Relaxed structures: Fm-3m TiC(100) on Pm-3m RbHgF3(100)

2 cells of TiC(100) on 1 of RbHgF3(100), with [010] along [010]; the film is strained by +4.7% and +4.7% in the plane and −1.9% along its normal. The learned potential PET-MAD placed the film on the substrate, for up to three pairs of terminations. DFT then relaxed up to 6 Å on each side of the interface, with the rest of the substrate held and the rest of the film rigid, and the same atoms of each slab alone.

The interface (12 C, 15 F, 5 Hg, 5 Rb and 12 Ti atoms), relaxed in r2SCAN+rVV10:
49
Lattice="4.5295 0 0 0 4.5295 0 0 0 46.08" pbc="T T F"
F 2.248 2.269 6.54
Rb 4.517 4.524 6.963
Hg 2.257 2.265 8.759
F 4.523 2.247 8.879
F 2.243 4.528 8.877
F 2.265 2.267 11.031
Rb 4.523 4.522 11.125
F 2.265 0 13.292
F 0 2.265 13.292
Hg 2.265 2.265 13.292
Rb 0 0 15.557
F 2.265 2.265 15.557
F 2.265 0 17.821
F 0 2.265 17.821
Hg 2.265 2.265 17.821
Rb 0 0 20.086
F 2.265 2.265 20.086
F 2.265 0 22.351
F 0 2.265 22.351
Hg 2.265 2.265 22.351
F 2.345 2.311 24.634
Rb 4.455 4.447 24.622
F 4.466 1.89 26.73
Hg 2.221 2.188 26.81
F 1.772 4.437 26.781
C 2.017 2.048 28.963
Ti 4.272 2.061 28.959
Ti 2.039 4.303 28.955
C 4.21 4.264 28.951
Ti 2.009 2.04 31.049
C 4.29 2.037 31.027
C 2.004 4.317 31.029
Ti 4.286 4.315 31.041
C 2.018 2.048 33.154
Ti 4.278 2.051 33.157
Ti 2.023 4.309 33.156
C 4.272 4.305 33.155
Ti 2.016 2.048 35.277
C 4.284 2.046 35.284
C 2.02 4.311 35.284
Ti 4.281 4.312 35.277
C 2.016 2.046 37.4
Ti 4.283 2.048 37.391
Ti 2.018 4.312 37.391
C 4.281 4.311 37.4
Ti 2.018 2.046 39.432
Ti 4.283 4.311 39.432
C 4.283 2.047 39.519
C 2.018 4.312 39.519

The slab of Pm-3m RbHgF3(100) alone (15 F, 5 Hg and 5 Rb atoms), relaxed in r2SCAN+rVV10:
25
Lattice="4.5295 0 0 0 4.5295 0 0 0 33.6" pbc="T T F"
F 2.248 2.269 6.619
Rb 4.517 4.524 7.041
Hg 2.257 2.265 8.837
F 4.523 2.247 8.957
F 2.243 4.528 8.955
F 2.265 2.267 11.109
Rb 4.523 4.522 11.203
F 2.265 0 13.37
F 0 2.265 13.37
Hg 2.265 2.265 13.37
Rb 0 0 15.635
F 2.265 2.265 15.635
F 2.265 0 17.9
F 0 2.265 17.9
Hg 2.265 2.265 17.9
Rb 0 0 20.165
F 2.265 2.265 20.165
F 2.265 0 22.429
F 0 2.265 22.429
Hg 2.265 2.265 22.429
F 2.265 2.259 24.684
Rb 0.003 4.529 24.688
F 0.003 2.261 26.851
Hg 2.268 2.262 26.943
F 2.268 4.526 26.853

The strained slab of Fm-3m TiC(100) alone (12 C and 12 Ti atoms), relaxed in r2SCAN+rVV10:
24
Lattice="4.5295 0 0 0 4.5295 0 0 0 24" pbc="T T F"
C 2.001 2.03 6.71
C 4.266 4.295 6.71
Ti 4.266 2.03 6.796
Ti 2.002 4.294 6.796
Ti 2.001 2.03 8.83
C 4.266 2.03 8.815
C 2.002 4.295 8.815
Ti 4.266 4.295 8.83
C 2.001 2.03 10.932
Ti 4.266 2.03 10.944
Ti 2.002 4.295 10.944
C 4.266 4.294 10.932
Ti 2 2.031 13.06
C 4.269 2.029 13.067
C 2.004 4.294 13.067
Ti 4.265 4.295 13.06
C 2 2.029 15.183
Ti 4.267 2.031 15.174
Ti 2.003 4.295 15.174
C 4.265 4.293 15.183
Ti 2.002 2.029 17.215
Ti 4.267 4.294 17.215
C 4.268 2.03 17.302
C 2.003 4.295 17.302

The interface (12 C, 15 F, 5 Hg, 5 Rb and 12 Ti atoms), relaxed in r2SCAN+rVV10:
49
Lattice="4.5295 0 0 0 4.5295 0 0 0 48" pbc="T T F"
Hg 2.259 2.261 7.253
F 4.524 2.257 7.335
F 2.259 4.522 7.323
Rb 4.524 4.523 9.489
F 2.259 2.259 9.553
F 2.265 0 11.804
F 0 2.265 11.804
Hg 2.265 2.265 11.804
Rb 0 0 14.069
F 2.265 2.265 14.069
F 2.265 0 16.334
F 0 2.265 16.334
Hg 2.265 2.265 16.334
Rb 0 0 18.599
F 2.265 2.265 18.599
F 2.265 0 20.863
F 0 2.265 20.863
Hg 2.265 2.265 20.863
Rb 4.509 0.002 22.936
F 2.37 2.275 23.139
F 2.364 4.481 25.397
F 0.083 2.118 25.515
Hg 2.345 2.215 25.459
Rb 0.093 4.355 27.161
F 2.378 2.794 28.018
Ti 2.393 2.815 30.049
C 2.392 0.543 30.122
C 0.123 2.816 30.125
Ti 0.127 0.561 30.255
C 0.128 0.555 32.239
Ti 2.392 0.554 32.238
Ti 0.128 2.819 32.238
C 2.392 2.816 32.225
Ti 2.393 2.819 34.336
Ti 0.128 0.554 34.367
C 2.393 0.552 34.35
C 0.128 2.817 34.351
C 0.13 0.552 36.481
Ti 2.392 0.554 36.475
Ti 0.127 2.818 36.475
C 2.395 2.817 36.481
Ti 0.129 0.554 38.589
C 2.392 0.552 38.598
C 0.127 2.816 38.598
Ti 2.394 2.818 38.589
Ti 2.394 0.552 40.63
Ti 0.129 2.817 40.63
C 0.129 0.553 40.717
C 2.394 2.818 40.717

The slab of Pm-3m RbHgF3(100) alone (15 F, 5 Hg and 5 Rb atoms), relaxed in r2SCAN+rVV10:
25
Lattice="4.5295 0 0 0 4.5295 0 0 0 33.6" pbc="T T F"
Hg 2.259 2.261 6.623
F 4.524 2.257 6.705
F 2.259 4.522 6.693
F 2.259 2.259 8.923
Rb 4.524 4.523 8.859
F 2.265 0 11.174
F 0 2.265 11.174
Hg 2.265 2.265 11.174
Rb 0 0 13.439
F 2.265 2.265 13.439
F 2.265 0 15.704
F 0 2.265 15.704
Hg 2.265 2.265 15.704
Rb 0 0 17.968
F 2.265 2.265 17.968
F 2.265 0 20.233
F 0 2.265 20.233
Hg 2.265 2.265 20.233
Rb 0.008 0.003 22.406
F 2.264 2.268 22.49
F 2.256 4.509 24.559
F 0.004 2.096 24.684
Hg 2.27 2.237 24.759
Rb 0.008 4.38 26.547
F 2.277 2.581 26.948
